Relaxed structures: I4/mmm MoSi2(001) on I4/mmm WSi2(001)

1 cell of MoSi2(001) on 1 of WSi2(001), with [010] along [100]; the film is strained by +0.2% and +0.2% in the plane and +0.2% along its normal. The learned potential PET-MAD placed the film on the substrate, for up to three pairs of terminations. DFT then relaxed up to 6 Å on each side of the interface, with the rest of the substrate held and the rest of the film rigid, and the same atoms of each slab alone.

The interface (3 Mo, 12 Si and 3 W atoms), relaxed in r2SCAN+rVV10:
18
Lattice="3.2036 0 0 0 3.2036 0 0 0 35.84" pbc="T T F"
Si 1.607 1.6 7.023
W 0.003 3.203 8.3
Si 1.605 1.6 9.55
Si 0.001 3.203 10.855
W 1.602 1.602 12.145
Si 0 0 13.43
Si 1.602 1.601 14.764
W 0 3.203 16.047
Si 1.602 1.601 17.338
Si 3.203 3.203 18.669
Mo 1.601 1.601 19.945
Si 3.203 3.203 21.23
Si 1.602 1.602 22.568
Mo 0 0 23.853
Si 1.601 1.602 25.122
Si 0 3.202 26.425
Mo 1.601 1.6 27.682
Si 0.002 3.201 28.919

The slab of I4/mmm WSi2(001) alone (6 Si and 3 W atoms), relaxed in r2SCAN+rVV10:
9
Lattice="3.2036 0 0 0 3.2036 0 0 0 24" pbc="T T F"
Si 1.607 1.6 6.878
W 0.003 3.203 8.155
Si 1.605 1.6 9.405
Si 0.001 3.203 10.71
W 1.602 1.602 12
Si 0 0 13.295
Si 1.6 1.602 14.592
W 3.202 0 15.877
Si 1.6 1.602 17.086

The strained slab of I4/mmm MoSi2(001) alone (3 Mo and 6 Si atoms), relaxed in r2SCAN+rVV10:
9
Lattice="3.2036 0 0 0 3.2036 0 0 0 24" pbc="T T F"
Si 3.202 0.001 6.938
Mo 1.6 1.602 8.119
Si 3.202 0.001 9.409
Si 1.6 1.603 10.704
Mo 3.202 0.001 12.004
Si 1.6 1.603 13.273
Si 3.202 3.203 14.576
Mo 1.599 1.601 15.832
Si 0 3.201 17.069
